Relaxed structures: Fm-3m Au(111) on I4/mmm BaO2(001)

12 cells of Au(111) on 6 of BaO2(001), with [10-1] along [120]; the film is strained by +2.5% and −4.3% in the plane and +1.2% along its normal. The learned potential PET-MAD placed the film on the substrate, for up to three pairs of terminations. DFT then relaxed up to 6 Å on each side of the interface, with the rest of the substrate held and the rest of the film rigid, and the same atoms of each slab alone.

The interface (Au60Ba36O72), relaxed in r2SCAN+rVV10:
168
Lattice="3.7904 7.5807 0 -7.5807 7.5807 0 0 0 44.8" pbc="T T F"
O -0.004 3.781 6.946
O -3.794 7.572 6.946
O -0.004 7.572 6.946
O 3.787 7.572 6.946
O -3.794 11.362 6.946
O -0.004 11.362 6.946
Ba -1.901 5.672 7.705
Ba 1.89 5.672 7.705
Ba -5.691 9.462 7.705
Ba -1.901 9.462 7.705
Ba 1.89 9.462 7.705
Ba -1.901 13.252 7.705
O -0.006 3.783 8.44
O -3.797 7.573 8.44
O -0.006 7.573 8.44
O 3.784 7.573 8.44
O -3.797 11.364 8.44
O -0.006 11.364 8.44
O -1.898 5.687 10.343
O 1.892 5.687 10.343
O -5.688 9.477 10.343
O -1.898 9.477 10.343
O 1.892 9.477 10.343
O -1.898 13.268 10.343
Ba -0.003 3.784 11.085
Ba -3.794 7.574 11.085
Ba -0.003 7.574 11.085
Ba 3.787 7.574 11.085
Ba -3.794 11.365 11.085
Ba -0.003 11.365 11.085
O -1.895 1.895 11.822
O -5.686 5.686 11.822
O -1.895 5.686 11.822
O 1.895 5.686 11.822
O -5.686 9.476 11.822
O -1.895 9.476 11.822
O 0 0 13.739
O -3.79 3.79 13.739
O 0 3.79 13.739
O -3.79 7.581 13.739
O 0 7.581 13.739
O -3.79 11.371 13.739
Ba -1.895 1.895 14.483
Ba -5.686 5.685 14.483
Ba -1.895 5.686 14.483
Ba 1.895 5.686 14.483
Ba -5.686 9.476 14.483
Ba -1.895 9.476 14.483
O 0 0 15.228
O -3.79 3.79 15.228
O 0 3.79 15.228
O -3.79 7.581 15.228
O 0 7.581 15.228
O -3.79 11.371 15.228
O -1.895 1.895 17.145
O -5.686 5.685 17.145
O -1.895 5.686 17.145
O 1.895 5.686 17.145
O -5.686 9.476 17.145
O -1.895 9.476 17.145
Ba 0 0 17.89
Ba -3.79 3.79 17.89
Ba 0 3.79 17.89
Ba -3.79 7.581 17.89
Ba 0 7.581 17.89
Ba -3.79 11.371 17.89
O -1.895 1.895 18.635
O -5.686 5.686 18.635
O -1.895 5.686 18.635
O 1.895 5.686 18.635
O -5.686 9.476 18.635
O -1.895 9.476 18.635
O 0 0 20.551
O -3.79 3.79 20.551
O 0 3.79 20.551
O -3.79 7.581 20.551
O 0 7.581 20.551
O -3.79 11.371 20.551
Ba -1.896 1.898 21.294
Ba -1.895 5.685 21.295
Ba 1.895 5.683 21.294
Ba -5.685 9.478 21.294
Ba -1.895 9.476 21.295
Ba -1.894 13.264 21.294
O 0 0 22.03
O -3.79 3.791 22.031
O 0 3.786 22.03
O -3.791 7.58 22.03
O 0.001 7.582 22.03
O -3.79 11.376 22.03
O -1.899 9.522 23.95
O -1.907 1.923 23.967
O -1.89 5.642 23.95
O 1.882 5.652 23.957
O -5.672 9.512 23.959
O -1.883 13.242 23.966
Ba 0.001 0.001 24.681
Ba -3.79 3.792 24.705
Ba -0.002 3.795 24.702
Ba -3.799 7.586 24.691
Ba 0.009 7.578 24.691
Ba -3.787 11.37 24.7
O 1.932 5.72 25.445
O -1.912 5.755 25.436
O -5.721 9.444 25.446
O -1.878 9.41 25.436
O -5.705 5.711 25.454
O 1.917 9.452 25.455
Au -2.042 10.157 28.05
Au -0.14 2.513 28.078
Au -1.718 5.038 28.055
Au -4.549 5.091 28.068
Au 1.107 5.053 28.059
Au -6.143 7.609 28.087
Au -3.301 7.615 28.134
Au -0.472 7.584 28.135
Au 2.373 7.585 28.088
Au -4.867 10.14 28.056
Au 0.787 10.103 28.065
Au -3.621 12.678 28.079
Au 0.011 0.885 30.487
Au -1.565 3.41 30.469
Au 1.282 3.413 30.47
Au -3.129 5.937 30.482
Au -0.296 5.925 30.483
Au 2.542 5.937 30.482
Au -4.733 8.483 30.49
Au -1.883 8.488 30.497
Au 0.964 8.469 30.492
Au -3.455 11.003 30.467
Au -0.615 11.002 30.463
Au -2.185 13.527 30.483
Au -1.42 1.766 32.863
Au -3 4.293 32.863
Au -0.157 4.293 32.863
Au -4.579 6.819 32.863
Au -1.736 6.819 32.863
Au 1.107 6.819 32.863
Au -6.158 9.346 32.863
Au -3.315 9.346 32.863
Au -0.473 9.346 32.863
Au -4.895 11.873 32.863
Au -2.052 11.873 32.863
Au -3.631 14.4 32.863
Au -0.044 2.608 35.265
Au -4.466 5.135 35.265
Au -1.623 5.135 35.265
Au 1.22 5.135 35.265
Au -6.045 7.662 35.265
Au -3.202 7.662 35.265
Au -0.359 7.662 35.265
Au 2.483 7.662 35.265
Au -4.782 10.189 35.265
Au -1.939 10.189 35.265
Au 0.904 10.189 35.265
Au -3.518 12.716 35.265
Au 0.076 0.933 37.73
Au -1.503 3.46 37.73
Au 1.34 3.46 37.73
Au -5.925 5.987 37.73
Au -3.082 5.987 37.73
Au -0.239 5.987 37.73
Au 2.603 5.987 37.73
Au -4.662 8.514 37.73
Au -1.819 8.514 37.73
Au 1.024 8.514 37.73
Au -3.398 11.041 37.73
Au -0.555 11.041 37.73

The strained slab of Fm-3m Au(111) alone (Au60), relaxed in r2SCAN+rVV10:
60
Lattice="3.7904 7.5807 0 -7.5807 7.5807 0 0 0 23.04" pbc="T T F"
Au -0.141 2.547 6.745
Au -4.562 5.073 6.746
Au -1.719 5.072 6.746
Au 1.124 5.073 6.745
Au -6.141 7.601 6.746
Au -3.299 7.6 6.746
Au -0.456 7.599 6.746
Au 2.387 7.601 6.746
Au -4.879 10.128 6.746
Au -2.036 10.127 6.745
Au 0.806 10.126 6.745
Au -3.614 12.654 6.746
Au 0.016 0.889 9.142
Au -1.564 3.414 9.143
Au 1.279 3.415 9.143
Au -3.143 5.942 9.143
Au -0.3 5.941 9.143
Au 2.543 5.942 9.143
Au -4.723 8.469 9.143
Au -1.88 8.469 9.143
Au 0.963 8.468 9.143
Au -3.459 10.996 9.143
Au -0.616 10.996 9.143
Au -2.195 13.523 9.143
Au -1.427 1.755 11.523
Au -3.006 4.282 11.523
Au -0.163 4.282 11.523
Au -4.586 6.808 11.523
Au -1.743 6.808 11.523
Au 1.1 6.808 11.523
Au -6.165 9.335 11.523
Au -3.322 9.335 11.523
Au -0.479 9.335 11.523
Au -4.902 11.862 11.523
Au -2.059 11.862 11.523
Au -3.638 14.389 11.523
Au -0.05 2.597 13.925
Au -4.472 5.124 13.925
Au -1.629 5.124 13.925
Au 1.213 5.124 13.925
Au -6.052 7.651 13.925
Au -3.209 7.651 13.925
Au -0.366 7.651 13.925
Au 2.477 7.651 13.925
Au -4.788 10.178 13.925
Au -1.945 10.178 13.925
Au 0.897 10.178 13.925
Au -3.525 12.705 13.925
Au 0.07 0.922 16.39
Au -1.51 3.449 16.39
Au 1.333 3.449 16.39
Au -5.932 5.976 16.39
Au -3.089 5.976 16.39
Au -0.246 5.976 16.39
Au 2.597 5.976 16.39
Au -4.668 8.503 16.39
Au -1.825 8.503 16.39
Au 1.017 8.503 16.39
Au -3.405 11.03 16.39
Au -0.562 11.03 16.39
